Relaxed structures: Pnna BiTaO4(010) on P21/m HfS3(001)

2 cells of BiTaO4(010) on 3 of HfS3(001), with [001] along [100]; the film is strained by +2.7% and −4.4% in the plane and +0.1% along its normal. The learned potential PET-MAD placed the film on the substrate, for up to three pairs of terminations. DFT then relaxed up to 6 Å on each side of the interface, with the rest of the substrate held and the rest of the film rigid, and the same atoms of each slab alone.

The interface (16 Bi, 18 Hf, 64 O, 54 S and 16 Ta atoms), relaxed in r2SCAN+rVV10:
168
Lattice="0 5.0957 0 -10.7726 0 0 0 0 64" pbc="T T F"
S -9.88 1.917 7.549
S -6.289 1.917 7.549
S -2.698 1.917 7.549
S -9.873 4.937 7.54
S -6.282 4.937 7.54
S -2.692 4.937 7.54
Hf -8.081 0.877 9.098
Hf -4.49 0.877 9.098
Hf -0.899 0.877 9.098
S -8.081 3.425 9.999
S -4.49 3.425 9.999
S -0.899 3.425 9.999
S -9.876 0.874 10.947
S -6.285 0.874 10.947
S -2.694 0.874 10.947
Hf -9.875 3.424 11.844
Hf -6.284 3.424 11.844
Hf -2.693 3.424 11.844
S -8.079 2.38 13.389
S -4.489 2.38 13.389
S -0.898 2.38 13.389
S -8.079 4.452 13.405
S -4.489 4.452 13.405
S -0.898 4.452 13.405
S -9.875 1.025 16.447
S -6.284 1.025 16.447
S -2.693 1.025 16.447
S -9.875 3.098 16.462
S -6.284 3.098 16.462
S -2.693 3.098 16.462
Hf -8.079 2.054 18.008
Hf -4.489 2.054 18.008
Hf -0.898 2.054 18.008
S -8.079 4.603 18.909
S -4.489 4.603 18.909
S -0.898 4.603 18.909
S -9.875 2.053 19.861
S -6.284 2.053 19.861
S -2.693 2.053 19.861
Hf -9.875 4.602 20.763
Hf -6.284 4.602 20.763
Hf -2.693 4.602 20.763
S -8.079 0.535 22.323
S -4.489 0.535 22.323
S -0.898 0.535 22.323
S -8.079 3.558 22.308
S -4.489 3.558 22.308
S -0.898 3.558 22.308
S -9.875 2.203 25.366
S -6.284 2.203 25.366
S -2.693 2.203 25.366
S -9.875 4.276 25.381
S -6.284 4.276 25.381
S -2.693 4.276 25.381
Hf -8.079 3.232 26.926
Hf -4.489 3.232 26.926
Hf -0.898 3.232 26.926
S -8.079 0.683 27.833
S -4.502 0.686 27.828
S -0.887 0.687 27.825
S -9.872 3.234 28.785
S -6.288 3.232 28.787
S -2.694 3.236 28.774
Hf -9.864 0.686 29.694
Hf -6.298 0.681 29.698
Hf -2.694 0.69 29.657
S -8.078 1.743 31.245
S -4.484 1.732 31.215
S -0.909 1.732 31.212
S -4.469 4.754 31.235
S -0.916 4.754 31.223
S -8.084 4.761 31.298
Bi -10.726 3.009 34.181
Bi -5.407 2.999 34.18
O -8.816 2.177 34.612
O -3.474 2.198 34.59
O -6.024 1.068 34.682
O -0.609 1.089 34.68
O -6.859 3.743 35.796
O -1.474 3.752 35.757
O -9.754 4.2 35.83
O -4.374 4.21 35.812
Ta -5.763 0.343 36.448
Ta -0.385 0.344 36.442
Ta -8.394 2.748 36.381
Ta -3.013 2.763 36.352
O -2.037 1.232 37.04
O -7.418 1.223 37.066
O -10.037 1.716 37.072
O -4.651 1.727 37.061
O -8.567 3.611 38.191
O -3.182 3.619 38.172
O -5.872 4.566 38.267
O -0.493 4.562 38.258
Bi -7.74 0.117 39.377
Bi -2.354 0.117 39.377
Bi -10.456 2.918 39.385
Bi -5.069 2.918 39.385
O -6.911 3.619 40.532
O -1.525 3.619 40.532
O -9.581 4.483 40.552
O -4.194 4.483 40.552
O -5.698 1.541 41.637
O -0.312 1.541 41.637
O -8.392 1.486 41.667
O -3.006 1.486 41.667
Ta -9.876 0.26 42.314
Ta -4.489 0.26 42.314
Ta -7.183 2.809 42.33
Ta -1.797 2.809 42.33
O -5.703 4.037 42.981
O -0.317 4.037 42.981
O -8.395 4.085 43.01
O -3.009 4.085 43.01
O -9.604 1.072 44.114
O -4.218 1.072 44.114
O -6.888 1.937 44.094
O -1.502 1.937 44.094
Bi -7.763 0.369 45.26
Bi -2.377 0.369 45.26
Bi -10.436 2.668 45.266
Bi -5.05 2.668 45.266
O -5.922 1.099 46.431
O -0.536 1.099 46.431
O -8.589 1.97 46.412
O -3.203 1.97 46.412
O -9.805 4.046 47.519
O -4.419 4.046 47.519
O -7.114 4.099 47.551
O -1.728 4.099 47.551
Ta -5.631 0.227 48.194
Ta -0.244 0.227 48.194
Ta -8.324 2.773 48.214
Ta -2.937 2.773 48.214
O -7.115 1.496 48.892
O -1.728 1.496 48.892
O -9.811 1.555 48.856
O -4.425 1.555 48.856
O -8.613 3.644 49.979
O -3.226 3.644 49.979
O -5.897 4.518 49.997
O -0.51 4.518 49.997
Bi -7.74 0.117 51.143
Bi -2.354 0.117 51.143
Bi -10.456 2.918 51.15
Bi -5.069 2.918 51.15
O -6.991 3.519 52.198
O -1.605 3.519 52.198
O -9.634 4.545 52.284
O -4.247 4.545 52.284
O -6.191 1.246 53.361
O -0.805 1.246 53.361
O -8.892 1.778 53.404
O -3.506 1.778 53.404
Ta -7.36 2.717 54.016
Ta -1.974 2.717 54.016
Ta -10.139 0.209 54.051
Ta -4.753 0.209 54.051
O -5.709 3.779 54.517
O -0.323 3.779 54.517
O -8.284 4.388 54.611
O -2.898 4.388 54.611
O -7.369 1.998 55.811
O -1.983 1.998 55.811
O -9.948 0.764 55.919
O -4.562 0.764 55.919
Bi -8.055 0.206 56.503
Bi -2.669 0.206 56.503

The strained slab of Pnna BiTaO4(010) alone (16 Bi, 64 O and 16 Ta atoms), relaxed in r2SCAN+rVV10:
96
Lattice="0 5.0957 0 -10.7726 0 0 0 0 35.84" pbc="T T F"
Bi -10.183 2.828 6.702
Bi -4.797 2.828 6.702
O -5.46 1.008 7.349
O -0.074 1.008 7.349
O -8.273 2.271 7.252
O -2.887 2.271 7.252
O -9.935 3.735 8.584
O -4.549 3.735 8.584
O -7.109 4.341 8.642
O -1.722 4.341 8.642
Ta -8.084 2.831 9.122
Ta -2.698 2.831 9.122
Ta -5.477 0.33 9.171
Ta -0.091 0.33 9.171
O -9.312 1.247 9.758
O -3.925 1.247 9.758
O -6.631 1.792 9.807
O -1.245 1.792 9.807
O -8.579 3.586 10.894
O -3.193 3.586 10.894
O -5.837 4.615 10.98
O -0.45 4.615 10.98
Bi -7.754 0.119 12.034
Bi -2.368 0.119 12.034
Bi -10.47 2.919 12.041
Bi -5.083 2.919 12.041
O -6.925 3.62 13.189
O -1.539 3.62 13.189
O -9.594 4.485 13.209
O -4.208 4.485 13.209
O -8.406 1.487 14.323
O -5.712 1.542 14.294
O -3.02 1.487 14.323
O -0.326 1.542 14.294
Ta -9.89 0.262 14.971
Ta -4.503 0.262 14.971
Ta -7.197 2.81 14.987
Ta -1.811 2.81 14.987
O -5.717 4.039 15.637
O -0.331 4.039 15.637
O -8.409 4.086 15.666
O -3.023 4.086 15.666
O -9.618 1.073 16.77
O -4.232 1.073 16.77
O -6.902 1.938 16.75
O -1.516 1.938 16.75
Bi -7.777 0.37 17.916
Bi -2.39 0.37 17.916
Bi -10.45 2.669 17.922
Bi -5.064 2.669 17.922
O -5.936 1.1 19.088
O -0.55 1.1 19.088
O -8.603 1.971 19.069
O -3.217 1.971 19.069
O -9.819 4.047 20.176
O -4.433 4.047 20.176
O -7.128 4.101 20.207
O -1.742 4.101 20.207
Ta -5.645 0.228 20.85
Ta -0.258 0.228 20.85
Ta -8.338 2.774 20.87
Ta -2.951 2.774 20.87
O -7.129 1.498 21.548
O -1.742 1.498 21.548
O -9.825 1.556 21.513
O -4.439 1.556 21.513
O -8.626 3.646 22.636
O -3.24 3.646 22.636
O -5.911 4.519 22.654
O -0.524 4.519 22.654
Bi -7.754 0.119 23.799
Bi -2.368 0.119 23.799
Bi -10.47 2.919 23.807
Bi -5.083 2.919 23.807
O -7.005 3.52 24.855
O -1.619 3.52 24.855
O -9.648 4.547 24.94
O -4.261 4.547 24.94
O -6.205 1.248 26.018
O -0.818 1.248 26.018
O -8.906 1.779 26.061
O -3.52 1.779 26.061
Ta -10.153 0.21 26.708
Ta -4.766 0.21 26.708
Ta -7.374 2.718 26.672
Ta -1.987 2.718 26.672
O -5.723 3.78 27.174
O -0.337 3.78 27.174
O -8.298 4.39 27.267
O -2.912 4.39 27.267
O -7.383 2 28.467
O -1.997 2 28.467
O -9.962 0.765 28.576
O -4.575 0.765 28.576
Bi -8.069 0.207 29.16
Bi -2.683 0.207 29.16
